Relaxed structures: Pnma Ni3B(011) on P4/nmm ZrSiS(001)

2 cells of Ni3B(011) on 6 of ZrSiS(001), with [100] along [110]; the film is strained by −2.5% and −4.1% in the plane and +4.3% along its normal. The learned potential PET-MAD placed the film on the substrate, for up to three pairs of terminations. DFT then relaxed up to 6 Å on each side of the interface, with the rest of the substrate held and the rest of the film rigid, and the same atoms of each slab alone.

The interface (32 B, 96 Ni, 24 S, 24 Si and 24 Zr atoms), relaxed in r2SCAN+rVV10:
200
Lattice="3.5438 3.5438 0 -10.6314 10.6314 0 0 0 43.2" pbc="T T F"
S -1.771 3.546 6.724
S 1.773 3.546 6.724
S -5.315 7.09 6.724
S -1.771 7.09 6.724
S -8.859 10.634 6.724
S -5.315 10.634 6.724
Zr 0.002 1.774 7.679
Zr -3.542 5.317 7.679
Zr 0.002 5.317 7.679
Zr -7.086 8.861 7.679
Zr -3.542 8.861 7.679
Zr -7.086 12.405 7.679
Si -1.772 1.772 9.841
Si 1.772 1.772 9.841
Si -0.002 3.545 9.84
Si 3.542 3.545 9.84
Si -5.316 5.315 9.841
Si -1.772 5.316 9.841
Si -3.546 7.088 9.84
Si -0.002 7.088 9.84
Si -8.86 8.859 9.841
Si -5.316 8.859 9.841
Si -7.09 10.632 9.84
Si -3.546 10.632 9.84
Zr -1.772 3.544 12.002
Zr 1.772 3.544 12.002
Zr -5.316 7.088 12.002
Zr -1.772 7.088 12.002
Zr -8.86 10.631 12.002
Zr -5.316 10.631 12.002
S 0 1.772 12.886
S -3.544 5.316 12.886
S 0 5.316 12.886
S -7.088 8.86 12.886
S -3.544 8.86 12.886
S -7.088 12.403 12.886
S -1.772 3.544 14.868
S 1.772 3.544 14.868
S -5.316 7.088 14.868
S -1.772 7.088 14.868
S -8.86 10.631 14.868
S -5.316 10.631 14.868
Zr 0 1.772 15.752
Zr -3.544 5.316 15.752
Zr 0 5.316 15.752
Zr -7.088 8.86 15.752
Zr -3.544 8.86 15.752
Zr -7.088 12.403 15.752
Si 1.758 1.759 17.936
Si 3.526 3.538 17.941
Si -5.299 5.34 17.937
Si -7.086 7.086 17.938
Si -3.518 7.108 17.935
Si -5.311 8.869 17.932
Si -7.099 10.617 17.922
Si -5.32 12.387 17.936
Si -3.524 3.557 17.963
Si -0.005 3.551 17.967
Si -1.76 5.335 17.959
Si 1.764 5.317 17.967
Zr 1.765 3.542 20.126
Zr -5.307 7.099 20.094
Zr -1.749 7.133 20.126
Zr -8.86 10.624 20.099
Zr -5.33 10.613 20.115
Zr -1.763 3.565 20.16
S -7.111 12.36 20.887
S 0.001 1.718 21.038
S -7.085 8.822 20.999
S -3.522 5.442 21.056
S -3.52 8.898 21.072
S -0.022 5.349 21.178
Ni -1.668 1.711 22.528
Ni -7.006 7.057 22.505
Ni -2.375 6.245 22.753
Ni -7.649 11.675 22.804
Ni -4.752 6.092 22.899
Ni 0.599 0.866 22.987
Ni -1.414 4.11 22.978
Ni -6.808 9.459 23.013
Ni -3.291 8.35 23.348
Ni -0.1 6.138 23.43
B -1.34 7.786 23.452
B -4.953 9.582 23.517
B -6.591 13.174 23.51
B 0.444 4.178 23.553
Ni -5.393 11.485 23.644
Ni 2.104 3.083 23.669
Ni -0.164 2.599 24.448
Ni -5.452 7.903 24.368
Ni -3.291 4.779 24.45
Ni -8.563 10.169 24.476
B -2.086 3.168 24.641
B -3.761 6.762 24.578
B -7.361 8.463 24.741
B -9.059 12.087 24.686
Ni 1.36 4.823 25.12
Ni -1.854 6.86 25.081
Ni -3.903 10.067 25.069
Ni -7.14 12.206 25.154
Ni -5.265 5.703 25.415
Ni -6.293 9.96 25.445
Ni 0.046 0.421 25.488
Ni -1.019 4.651 25.452
Ni 1.412 2.586 26.348
Ni -3.899 7.871 26.296
Ni -3.184 3.285 26.353
Ni -8.491 8.614 26.381
Ni -0.947 2.518 26.78
Ni -3.127 5.653 26.761
Ni -6.258 7.82 26.75
Ni -8.432 10.983 26.78
B 2.421 4.119 27.1
B -1.183 5.822 27.078
B -2.881 9.409 27.055
B -6.487 11.134 27.082
Ni 0.516 4.614 27.416
Ni -1.681 7.729 27.397
Ni -4.786 9.914 27.396
Ni -6.998 13.045 27.429
Ni 0.454 1.134 28.183
Ni -1.742 4.249 28.18
Ni -4.861 6.449 28.183
Ni -7.058 9.565 28.18
B -0.043 3.038 28.501
B -3.645 4.752 28.497
B -5.359 8.354 28.501
B -8.961 10.068 28.497
Ni -0.27 6.364 28.849
Ni -5.586 11.68 28.849
Ni 1.887 3.204 28.851
Ni -3.429 8.519 28.851
Ni -1.579 2.038 29.249
Ni -2.64 6.279 29.248
Ni -6.894 7.354 29.249
Ni -7.956 11.595 29.248
Ni -0.203 4.206 30.114
Ni -4.81 4.903 30.111
Ni -5.519 9.522 30.114
Ni -10.126 10.219 30.111
Ni 0.584 1.965 30.512
Ni -2.574 4.122 30.513
Ni -4.731 7.281 30.512
Ni -7.89 9.437 30.513
B 0.802 5.733 30.864
B -2.801 7.447 30.862
B -4.513 11.049 30.864
B -8.117 12.763 30.862
Ni 2.017 4.037 31.179
Ni -1.101 6.237 31.182
Ni -3.299 9.353 31.179
Ni -6.417 11.553 31.182
Ni -1.165 2.753 31.945
Ni -3.362 5.871 31.943
Ni -6.481 8.069 31.945
Ni -8.678 11.187 31.943
B 0.055 1.051 32.254
B -1.66 4.652 32.254
B -5.261 6.367 32.254
B -6.976 9.967 32.254
Ni 0.272 4.827 32.608
Ni -1.893 7.979 32.608
Ni -5.044 10.142 32.608
Ni -7.209 13.295 32.608
Ni 1.039 2.59 33.004
Ni -3.199 3.668 33.005
Ni -4.276 7.905 33.004
Ni -8.514 8.984 33.005
Ni -1.111 1.181 33.846
Ni -1.788 5.82 33.845
Ni -6.427 6.496 33.846
Ni -7.104 11.136 33.845
Ni -1.03 3.563 34.255
Ni -4.17 5.736 34.254
Ni -6.345 8.879 34.255
Ni -9.486 11.052 34.254
B 0.891 3.736 34.676
B -0.801 7.36 34.678
B -4.425 9.052 34.676
B -6.117 12.676 34.678
Ni 0.446 5.706 34.9
Ni -2.772 7.805 34.899
Ni -4.87 11.022 34.9
Ni -8.088 13.121 34.899
Ni 0.339 2.127 35.787
Ni -2.735 4.367 35.789
Ni -4.976 7.443 35.787
Ni -8.051 9.683 35.789
B -1.592 2.714 36.052
B -3.324 6.299 36.054
B -6.907 8.03 36.052
B -8.64 11.615 36.054
Ni 1.882 4.335 36.311
Ni -1.401 6.369 36.311
Ni -3.434 9.651 36.311
Ni -6.716 11.684 36.311
Ni -0.459 4.217 36.522
Ni -4.827 5.166 36.522
Ni -5.774 9.533 36.522
Ni -10.142 10.482 36.522

The strained slab of Pnma Ni3B(011) alone (32 B and 96 Ni atoms), relaxed in r2SCAN+rVV10:
128
Lattice="3.5438 3.5438 0 -10.6314 10.6314 0 0 0 26.88" pbc="T T F"
Ni -1.572 1.804 6.583
Ni -2.403 6.289 6.587
Ni -6.887 7.12 6.584
Ni -7.719 11.604 6.586
Ni 0.571 0.865 6.804
Ni -1.466 4.146 6.806
Ni -4.744 6.181 6.805
Ni -6.781 9.461 6.805
B 0.464 4.212 7.059
B -1.265 7.796 7.058
B -4.851 9.527 7.059
B -6.581 13.111 7.057
Ni 2.12 3.07 7.326
Ni -0.122 6.141 7.325
Ni -3.195 8.386 7.329
Ni -5.439 11.457 7.324
Ni -0.086 2.701 8.209
Ni -3.301 4.803 8.212
Ni -5.402 8.017 8.21
Ni -8.617 10.118 8.211
B -2.049 3.142 8.428
B -3.739 6.766 8.425
B -7.365 8.457 8.426
B -9.054 12.082 8.424
Ni 1.323 4.766 8.861
Ni -1.819 6.939 8.863
Ni -3.994 10.083 8.862
Ni -7.136 12.255 8.862
Ni 0.033 0.458 9.267
Ni -1.054 4.686 9.265
Ni -5.284 5.774 9.267
Ni -6.371 10.001 9.266
Ni 1.431 2.59 10.106
Ni -3.188 3.287 10.109
Ni -3.885 7.906 10.107
Ni -8.503 8.603 10.108
Ni -0.952 2.52 10.511
Ni -3.119 5.672 10.512
Ni -6.268 7.836 10.511
Ni -8.434 10.988 10.511
B 2.415 4.132 10.871
B -1.187 5.846 10.87
B -2.901 9.448 10.871
B -6.502 11.162 10.87
Ni 0.514 4.621 11.172
Ni -1.676 7.748 11.173
Ni -4.802 9.937 11.172
Ni -6.992 13.063 11.172
Ni 0.452 1.146 11.944
Ni -1.744 4.262 11.94
Ni -4.863 6.462 11.944
Ni -7.06 9.577 11.94
B -0.045 3.05 12.261
B -3.647 4.764 12.258
B -5.361 8.366 12.261
B -8.963 10.08 12.258
Ni 1.885 3.216 12.611
Ni -0.272 6.376 12.61
Ni -3.431 8.532 12.611
Ni -5.588 11.692 12.61
Ni -1.581 2.05 13.009
Ni -2.642 6.292 13.009
Ni -6.896 7.366 13.009
Ni -7.958 11.607 13.009
Ni -0.205 4.219 13.874
Ni -4.812 4.915 13.871
Ni -5.521 9.534 13.874
Ni -10.128 10.231 13.871
Ni 0.582 1.978 14.272
Ni -2.576 4.134 14.274
Ni -4.734 7.294 14.272
Ni -7.892 9.45 14.274
B 0.8 5.745 14.625
B -2.803 7.459 14.623
B -4.515 11.061 14.625
B -8.119 12.775 14.623
Ni 2.015 4.05 14.94
Ni -1.103 6.25 14.943
Ni -3.3 9.365 14.94
Ni -6.418 11.566 14.943
Ni -1.167 2.766 15.705
Ni -3.364 5.884 15.703
Ni -6.483 8.082 15.705
Ni -8.68 11.199 15.703
B 0.053 1.063 16.015
B -1.662 4.664 16.014
B -5.263 6.379 16.015
B -6.978 9.98 16.014
Ni 0.27 4.839 16.369
Ni -1.895 7.992 16.368
Ni -5.046 10.155 16.369
Ni -7.211 13.307 16.368
Ni 1.037 2.602 16.764
Ni -3.201 3.681 16.766
Ni -4.278 7.918 16.764
Ni -8.516 8.996 16.766
Ni -1.113 1.193 17.606
Ni -1.79 5.832 17.606
Ni -6.429 6.509 17.606
Ni -7.106 11.148 17.606
Ni -1.032 3.576 18.015
Ni -4.172 5.749 18.015
Ni -6.347 8.891 18.015
Ni -9.488 11.065 18.015
B 0.889 3.748 18.437
B -0.803 7.373 18.439
B -4.427 9.064 18.437
B -6.119 12.688 18.439
Ni 0.444 5.718 18.66
Ni -2.774 7.817 18.66
Ni -4.872 11.034 18.66
Ni -8.089 13.133 18.66
Ni 0.337 2.139 19.548
Ni -2.737 4.379 19.55
Ni -4.978 7.455 19.548
Ni -8.053 9.695 19.55
B -1.594 2.727 19.813
B -3.326 6.311 19.814
B -6.91 8.042 19.813
B -8.642 11.627 19.814
Ni 1.88 4.347 20.072
Ni -1.403 6.381 20.072
Ni -3.436 9.663 20.072
Ni -6.718 11.697 20.072
Ni -0.461 4.229 20.282
Ni -4.829 5.179 20.282
Ni -5.777 9.545 20.282
Ni -10.144 10.495 20.282

The interface (32 B, 96 Ni, 24 S, 24 Si and 24 Zr atoms), relaxed in r2SCAN+rVV10:
200
Lattice="3.5438 3.5438 0 -10.6314 10.6314 0 0 0 44.8" pbc="T T F"
S -1.771 3.546 6.995
S 1.773 3.546 6.995
S -5.315 7.09 6.995
S -1.771 7.09 6.995
S -8.859 10.634 6.995
S -5.315 10.634 6.995
Zr 0.002 1.774 7.951
Zr -3.542 5.317 7.951
Zr 0.002 5.317 7.951
Zr -7.086 8.861 7.951
Zr -3.542 8.861 7.951
Zr -7.086 12.405 7.951
Si -1.772 1.772 10.112
Si 1.772 1.772 10.112
Si -0.002 3.545 10.112
Si 3.542 3.545 10.112
Si -5.316 5.315 10.112
Si -1.772 5.316 10.112
Si -3.546 7.088 10.112
Si -0.002 7.088 10.112
Si -8.86 8.859 10.112
Si -5.316 8.859 10.112
Si -7.09 10.632 10.112
Si -3.546 10.632 10.112
Zr -1.772 3.544 12.273
Zr 1.772 3.544 12.273
Zr -5.316 7.088 12.273
Zr -1.772 7.088 12.273
Zr -8.86 10.631 12.273
Zr -5.316 10.631 12.273
S 0 1.772 13.157
S -3.544 5.316 13.157
S 0 5.316 13.157
S -7.088 8.86 13.157
S -3.544 8.86 13.157
S -7.088 12.403 13.157
S -1.772 3.544 15.14
S 1.772 3.544 15.14
S -5.316 7.088 15.14
S -1.772 7.088 15.14
S -8.86 10.631 15.14
S -5.316 10.631 15.14
Zr 0 1.772 16.024
Zr -3.544 5.316 16.024
Zr 0 5.316 16.024
Zr -7.088 8.86 16.024
Zr -3.544 8.86 16.024
Zr -7.088 12.403 16.024
Si 0.004 0.006 18.218
Si -1.772 1.786 18.212
Si 1.771 1.774 18.214
Si -0.008 3.552 18.205
Si -1.77 5.315 18.218
Si -3.541 7.083 18.206
Si -0.001 7.083 18.227
Si -8.858 8.858 18.229
Si -5.325 8.866 18.206
Si -1.772 8.852 18.22
Si -7.087 10.636 18.222
Si -3.56 10.637 18.211
Zr -1.761 3.55 20.403
Zr 1.76 3.562 20.358
Zr -5.351 7.119 20.353
Zr -1.774 7.073 20.406
Zr -8.834 10.635 20.389
Zr -5.327 10.621 20.407
S -3.612 8.806 21.222
S 0.011 1.902 21.326
S -3.503 5.308 21.309
S -7.091 12.394 21.348
S 0.064 5.307 21.457
S -7.13 8.797 21.477
Ni -0.046 0.065 22.45
Ni -5.382 5.502 22.457
Ni 1.401 2.276 23.084
Ni -3.941 7.707 23.114
Ni -1.091 2.161 23.303
Ni -6.42 7.61 23.346
Ni -3.109 5.338 23.43
Ni -8.385 10.539 23.425
Ni 0.291 4.413 23.603
B 2.245 3.88 23.996
B -1.3 5.522 24.02
B -3.001 9.272 24.038
Ni -1.677 7.384 24.136
Ni -4.929 9.707 24.081
B -6.594 10.775 24.088
Ni -7.024 12.628 24.122
Ni 0.451 0.786 24.836
B -0.061 2.786 24.921
Ni -1.761 3.867 24.858
Ni -4.847 6.148 24.865
Ni -7.114 9.18 24.977
B -5.399 8.053 25.071
B -3.668 4.402 25.198
B -9.021 9.737 25.174
Ni 1.79 2.823 25.533
Ni -0.197 5.996 25.514
Ni -3.489 8.147 25.56
Ni -5.567 11.365 25.604
Ni -1.546 1.651 25.81
Ni -2.619 5.916 25.895
Ni -6.882 6.973 25.89
Ni -7.982 11.242 25.933
Ni -0.205 3.804 26.74
Ni -1.275 8.102 26.8
Ni -5.523 9.133 26.809
Ni -6.612 13.416 26.805
Ni 0.556 1.588 27.207
Ni -2.578 3.759 27.198
Ni -4.745 6.909 27.215
Ni -7.909 9.087 27.244
B 0.816 5.346 27.476
B -2.801 7.074 27.536
B -4.516 10.679 27.528
B -8.139 12.402 27.557
Ni 1.998 3.68 27.841
Ni -1.096 5.854 27.84
Ni -3.309 8.985 27.86
Ni -6.427 11.184 27.874
Ni -1.177 2.39 28.63
Ni -3.374 5.505 28.627
Ni -6.492 7.706 28.63
Ni -8.689 10.821 28.627
B 0.04 0.692 28.944
B -1.675 4.294 28.948
B -5.276 6.008 28.944
B -6.99 9.61 28.948
Ni 0.255 4.46 29.297
Ni -1.901 7.62 29.296
Ni -5.06 9.775 29.297
Ni -7.217 12.936 29.296
Ni 1.045 2.22 29.695
Ni -3.21 3.294 29.695
Ni -4.271 7.535 29.695
Ni -8.525 8.61 29.695
Ni 2.418 4.387 30.558
Ni -1.834 5.462 30.56
Ni -2.897 9.703 30.558
Ni -7.15 10.778 30.56
Ni -1.047 3.222 30.958
Ni -4.205 5.378 30.96
Ni -6.363 8.537 30.958
Ni -9.521 10.693 30.96
B 0.884 3.388 31.309
B -0.829 6.989 31.311
B -4.432 8.703 31.309
B -6.144 12.305 31.311
Ni 0.386 5.293 31.626
Ni -2.732 7.494 31.629
Ni -4.93 10.609 31.626
Ni -8.048 12.809 31.629
Ni 0.321 1.811 32.388
Ni -2.791 4.017 32.39
Ni -4.994 7.126 32.388
Ni -8.107 9.333 32.39
B -1.578 2.313 32.705
B -3.296 5.92 32.718
B -6.894 7.629 32.705
B -8.612 11.236 32.718
Ni 1.799 3.921 33.036
Ni -3.517 9.237 33.036
Ni -1.366 6.079 33.067
Ni -6.681 11.395 33.067
Ni -4.826 4.91 33.436
Ni -10.142 10.226 33.436
Ni -0.58 3.843 33.452
Ni -5.896 9.159 33.452
Ni 0.799 6.014 34.3
Ni -3.463 7.079 34.331
Ni -4.517 11.33 34.3
Ni -8.779 12.395 34.331
Ni -0.522 1.651 34.719
Ni -2.681 4.84 34.725
Ni -5.838 6.967 34.719
Ni -7.997 10.156 34.725
B 2.905 3.281 35.068
B -0.742 4.994 35.095
B -2.411 8.596 35.068
B -6.058 10.309 35.095
Ni 0.996 3.829 35.336
Ni -4.32 9.145 35.336
Ni -1.2 6.958 35.366
Ni -6.515 12.274 35.366
Ni -1.219 3.377 36.178
Ni -6.535 8.693 36.178
B 0.439 2.263 36.322
Ni -4.478 5.682 36.301
B -4.876 7.578 36.322
Ni -9.793 10.998 36.301
B -3.139 3.918 36.458
B -8.455 9.233 36.458
Ni 2.314 2.386 36.773
Ni 0.241 5.526 36.751
Ni -3.002 7.702 36.773
Ni -5.075 10.841 36.751
Ni -2.138 5.474 37.039
Ni -7.454 10.79 37.039
Ni -0.875 7.38 37.855
Ni -6.191 12.696 37.855

The strained slab of Pnma Ni3B(011) alone (32 B and 96 Ni atoms), relaxed in r2SCAN+rVV10:
128
Lattice="3.5438 3.5438 0 -10.6314 10.6314 0 0 0 28.8" pbc="T T F"
Ni 0.056 0.311 6.655
Ni -5.259 5.628 6.655
Ni 1.308 2.218 7.503
Ni -4.009 7.533 7.504
Ni -3.141 5.312 7.75
Ni -8.456 10.628 7.75
Ni -1.061 2.17 7.769
Ni -6.377 7.485 7.769
B 2.327 3.771 8.057
B -2.988 9.085 8.056
B -1.26 5.437 8.191
Ni -1.64 7.334 8.215
B -6.576 10.753 8.192
Ni -6.955 12.65 8.216
Ni 0.412 4.319 8.349
Ni -4.903 9.635 8.35
Ni 0.383 0.743 9.159
Ni -1.804 3.87 9.181
Ni -4.933 6.058 9.159
Ni -7.12 9.186 9.181
B -0.06 2.697 9.413
B -5.375 8.012 9.413
B -3.713 4.421 9.457
B -9.029 9.738 9.457
Ni 1.878 2.853 9.805
Ni -0.281 6.042 9.792
Ni -3.437 8.169 9.806
Ni -5.597 11.358 9.792
Ni -1.609 1.68 10.221
Ni -2.656 5.94 10.191
Ni -6.924 6.996 10.222
Ni -7.972 11.256 10.191
Ni -0.223 3.848 11.067
Ni -1.29 8.107 11.099
Ni -5.538 9.164 11.067
Ni -6.606 13.422 11.098
Ni 0.561 1.621 11.47
Ni -2.602 3.774 11.483
Ni -4.754 6.937 11.47
Ni -7.918 9.09 11.483
B 0.777 5.383 11.831
B -2.823 7.093 11.82
B -4.539 10.699 11.831
B -8.139 12.408 11.82
Ni 1.988 3.681 12.139
Ni -1.127 5.877 12.128
Ni -3.328 8.996 12.14
Ni -6.442 11.192 12.128
Ni -1.191 2.402 12.906
Ni -3.388 5.517 12.903
Ni -6.506 7.718 12.906
Ni -8.703 10.833 12.903
B 0.026 0.704 13.22
B -1.689 4.306 13.224
B -5.29 6.02 13.22
B -7.004 9.622 13.224
Ni 0.242 4.472 13.574
Ni -1.915 7.632 13.572
Ni -5.074 9.787 13.574
Ni -7.231 12.947 13.572
Ni 1.031 2.231 13.971
Ni -3.224 3.306 13.972
Ni -4.285 7.547 13.971
Ni -8.539 8.622 13.972
Ni 2.404 4.399 14.834
Ni -1.848 5.474 14.837
Ni -2.911 9.715 14.834
Ni -7.164 10.79 14.837
Ni -1.061 3.233 15.235
Ni -4.219 5.389 15.236
Ni -6.377 8.549 15.235
Ni -9.535 10.705 15.236
B 0.87 3.399 15.585
B -0.843 7.001 15.587
B -4.446 8.715 15.585
B -6.159 12.317 15.587
Ni 0.372 5.305 15.902
Ni -2.746 7.505 15.905
Ni -4.944 10.621 15.902
Ni -8.062 12.821 15.905
Ni 0.307 1.822 16.664
Ni -2.805 4.029 16.667
Ni -5.008 7.138 16.664
Ni -8.121 9.345 16.667
B -1.592 2.325 16.982
B -3.311 5.932 16.994
B -6.908 7.641 16.982
B -8.626 11.248 16.994
Ni 1.785 3.933 17.312
Ni -1.38 6.091 17.343
Ni -3.531 9.249 17.312
Ni -6.695 11.407 17.343
Ni -0.594 3.855 17.728
Ni -4.84 4.922 17.712
Ni -5.91 9.171 17.728
Ni -10.156 10.238 17.712
Ni 0.785 6.026 18.576
Ni -3.477 7.091 18.608
Ni -4.531 11.342 18.576
Ni -8.793 12.407 18.608
Ni -0.536 1.663 18.995
Ni -2.695 4.852 19.002
Ni -5.852 6.979 18.995
Ni -8.011 10.167 19.002
B 2.891 3.292 19.345
B -2.425 8.608 19.345
B -0.756 5.005 19.372
B -6.072 10.321 19.372
Ni 0.982 3.841 19.613
Ni -1.214 6.97 19.642
Ni -4.334 9.156 19.613
Ni -6.529 12.286 19.642
Ni -1.233 3.389 20.455
Ni -6.549 8.705 20.455
B 0.425 2.274 20.598
Ni -4.492 5.694 20.577
B -4.89 7.59 20.598
Ni -9.807 11.009 20.577
B -3.153 3.929 20.735
B -8.469 9.245 20.735
Ni 2.3 2.398 21.05
Ni 0.227 5.537 21.027
Ni -3.016 7.714 21.05
Ni -5.089 10.853 21.027
Ni -2.152 5.486 21.316
Ni -7.468 10.802 21.316
Ni -0.889 7.392 22.132
Ni -6.205 12.707 22.132

The interface (32 B, 96 Ni, 24 S, 24 Si and 24 Zr atoms), relaxed in r2SCAN+rVV10:
200
Lattice="3.5438 3.5438 0 -10.6314 10.6314 0 0 0 44.8" pbc="T T F"
S -1.771 3.546 7.241
S 1.773 3.546 7.241
S -5.315 7.09 7.241
S -1.771 7.09 7.241
S -8.859 10.634 7.241
S -5.315 10.634 7.241
Zr 0.002 1.774 8.197
Zr -3.542 5.317 8.197
Zr 0.002 5.317 8.197
Zr -7.086 8.861 8.197
Zr -3.542 8.861 8.197
Zr -7.086 12.405 8.197
Si -1.772 1.772 10.358
Si 1.772 1.772 10.358
Si -0.002 3.545 10.358
Si 3.542 3.545 10.358
Si -5.316 5.315 10.358
Si -1.772 5.316 10.358
Si -3.546 7.088 10.358
Si -0.002 7.088 10.358
Si -8.86 8.859 10.358
Si -5.316 8.859 10.358
Si -7.09 10.632 10.358
Si -3.546 10.632 10.358
Zr -1.772 3.544 12.519
Zr 1.772 3.544 12.519
Zr -5.316 7.088 12.519
Zr -1.772 7.088 12.519
Zr -8.86 10.631 12.519
Zr -5.316 10.631 12.519
S 0 1.772 13.403
S -3.544 5.316 13.403
S 0 5.316 13.403
S -7.088 8.86 13.403
S -3.544 8.86 13.403
S -7.088 12.403 13.403
S -1.772 3.544 15.386
S 1.772 3.544 15.386
S -5.316 7.088 15.386
S -1.772 7.088 15.386
S -8.86 10.631 15.386
S -5.316 10.631 15.386
Zr 0 1.772 16.27
Zr -3.544 5.316 16.27
Zr 0 5.316 16.27
Zr -7.088 8.86 16.27
Zr -3.544 8.86 16.27
Zr -7.088 12.403 16.27
Si 0.003 3.536 18.445
Si -1.791 5.305 18.433
Si 1.771 5.308 18.438
Si -0.015 7.083 18.434
Si 1.779 1.778 18.469
Si -5.317 5.323 18.475
Si -7.062 7.104 18.471
Si -3.556 7.09 18.467
Si -8.848 8.874 18.463
Si -5.304 8.87 18.483
Si -10.619 10.633 18.472
Si -7.075 10.643 18.47
Zr -1.804 3.513 20.586
Zr 1.788 3.541 20.628
Zr -1.791 7.051 20.593
Zr -5.27 10.688 20.627
Zr -5.281 7.099 20.685
Zr -8.853 10.662 20.676
S -0.07 5.276 21.338
S -0.065 1.809 21.593
S -3.538 5.171 21.598
S -3.471 8.9 21.615
S -7.048 9.008 21.602
S -7.038 12.397 21.612
Ni 1.501 2.252 23.116
Ni -6.181 11.06 23.237
Ni -0.772 5.706 23.264
Ni -4.056 7.725 23.285
Ni -0.714 0.979 23.639
Ni -2.807 4.171 23.591
B -4.138 5.831 23.605
Ni -8.129 9.454 23.567
Ni -6.126 6.245 23.664
B -9.38 11.062 23.719
B 1.084 5.759 23.76
B -4.33 11.048 23.778
Ni 0.595 4.089 24.563
Ni -2.567 6.34 24.691
Ni -4.791 9.467 24.683
Ni -7.888 11.622 24.774
B 2.276 2.972 24.86
B -1.346 4.694 24.938
B -3.054 8.276 24.978
B -6.692 9.99 24.963
Ni -1.435 2.789 25.233
Ni -4.651 4.826 25.19
Ni -6.79 8.065 25.249
Ni -9.976 10.127 25.238
Ni 0.731 1.909 25.623
Ni -0.253 6.182 25.613
Ni -4.613 7.197 25.631
Ni -5.599 11.512 25.658
Ni 2.121 4.112 26.508
Ni -2.478 4.828 26.576
Ni -3.222 9.428 26.569
Ni -7.798 10.132 26.62
Ni -0.241 4.044 26.937
Ni -2.414 7.22 26.953
Ni -5.589 9.339 26.974
Ni -7.736 12.535 26.981
B -0.409 2.097 27.265
B -0.47 7.34 27.262
B -5.726 7.401 27.287
B -5.797 12.662 27.293
Ni -2.315 2.594 27.596
Ni -4.519 5.708 27.591
Ni -7.638 7.906 27.615
Ni -9.845 11.033 27.599
Ni 1.141 2.664 28.382
Ni -1.039 5.787 28.378
Ni -4.168 7.969 28.39
Ni -6.357 11.101 28.391
B 0.654 4.564 28.696
B -2.947 6.277 28.692
B -4.662 9.879 28.696
B -8.263 11.593 28.692
Ni -0.96 1.185 29.046
Ni -3.116 4.345 29.044
Ni -6.276 6.501 29.046
Ni -8.432 9.661 29.044
Ni -0.881 3.563 29.444
Ni -1.943 7.804 29.443
Ni -6.197 8.879 29.444
Ni -7.258 13.12 29.443
Ni 0.494 5.731 30.309
Ni -4.113 6.428 30.306
Ni -4.822 11.047 30.309
Ni -9.428 11.744 30.306
Ni 1.282 3.491 30.707
Ni -1.876 5.647 30.708
Ni -4.034 8.807 30.707
Ni -7.192 10.963 30.708
B -2.044 3.715 31.059
B 3.212 3.657 31.058
B -7.36 9.03 31.059
B -2.104 8.972 31.058
Ni -0.829 2.019 31.374
Ni -3.947 4.219 31.377
Ni -6.145 7.334 31.374
Ni -9.263 9.535 31.377
Ni -0.467 4.278 32.142
Ni -2.664 7.394 32.139
Ni -5.783 9.594 32.142
Ni -7.98 12.709 32.139
B 0.752 2.575 32.452
B -0.962 6.178 32.452
B -4.564 7.891 32.452
B -6.278 11.493 32.452
Ni 0.575 0.646 32.804
Ni -2.576 2.809 32.805
Ni -4.741 5.961 32.804
Ni -7.892 8.124 32.805
Ni 1.743 4.11 33.202
Ni -2.498 5.187 33.204
Ni -3.573 9.426 33.202
Ni -7.813 10.503 33.204
Ni -0.418 2.724 34.048
Ni -1.11 7.348 34.049
Ni -5.733 8.04 34.048
Ni -6.426 12.664 34.049
Ni 1.83 1.944 34.456
Ni -0.331 5.102 34.458
Ni -3.486 7.26 34.456
Ni -5.647 10.418 34.458
B -3.652 5.334 34.843
B 1.595 5.266 34.841
B -8.968 10.65 34.843
B -3.721 10.582 34.841
Ni -0.272 0.506 35.108
Ni -2.437 3.657 35.109
Ni -5.588 5.822 35.108
Ni -7.752 8.973 35.109
Ni 1.016 3.67 35.952
Ni -2.058 5.913 35.954
Ni -4.3 8.986 35.952
Ni -7.373 11.229 35.954
B -0.857 4.242 36.223
B -2.63 7.787 36.221
B -6.173 9.558 36.223
B -7.945 13.102 36.221
Ni -0.994 2.303 36.541
Ni -4.235 4.378 36.542
Ni -6.31 7.619 36.541
Ni -9.551 9.694 36.542
Ni 1.183 1.403 36.854
Ni 0.21 5.745 36.854
Ni -4.132 6.719 36.854
Ni -5.105 11.06 36.854
Ni 2.753 3.752 37.622
Ni -2.14 4.173 37.623
Ni -2.563 9.068 37.622
Ni -7.456 9.489 37.623
